Relaxed crystal structures

CsVCl3 (Pm-3m), relaxed in r2SCAN+rVV10:
{"group": "Pm-3m", "cell": {"a": 5.024}, "sites": [["Cs", "1b", 0.5, 0.5, 0.5], ["V", "1a", 0, 0, 0], ["Cl", "3d", 0.5, 0, 0]]}

RuV2Cl6 (R-3), relaxed in r2SCAN+rVV10:
{"group": "R-3", "cell": {"a": 6.108, "c": 17.223}, "sites": [["Ru", "3a", 0, 0, 0], ["V", "6c", 0, 0, 0.3331], ["Cl", "18f", 0.3245, -0.0009, 0.0795]]}

Cu2V3Cl8 (R-3m), relaxed in r2SCAN+rVV10:
{"group": "R-3m", "cell": {"a": 7.258, "c": 17.395}, "sites": [["Cu", "6c", 0, 0, 0.4242], ["V", "9d", 0.5, 0, 0.5], ["Cl", "6c", 0, 0, 0.2465], ["Cl", "18h", 0.8232, 0.1768, 0.4192]]}

V3AsCl3 (R-3m), relaxed in r2SCAN+rVV10:
{"group": "R-3m", "cell": {"a": 7.396, "c": 8.606}, "sites": [["V", "9d", 0.5, 0, 0.5], ["As", "3a", 0, 0, 0], ["Cl", "9e", 0.5, 0, 0]]}

VBrCl (P3m1), relaxed in r2SCAN+rVV10:
{"group": "P3m1", "cell": {"a": 3.647, "c": 6.012}, "sites": [["V", "1a", 0, 0, 0], ["Cl", "1b", "1/3", "2/3", 0.2242], ["Br", "1c", "2/3", "1/3", 0.7435]]}
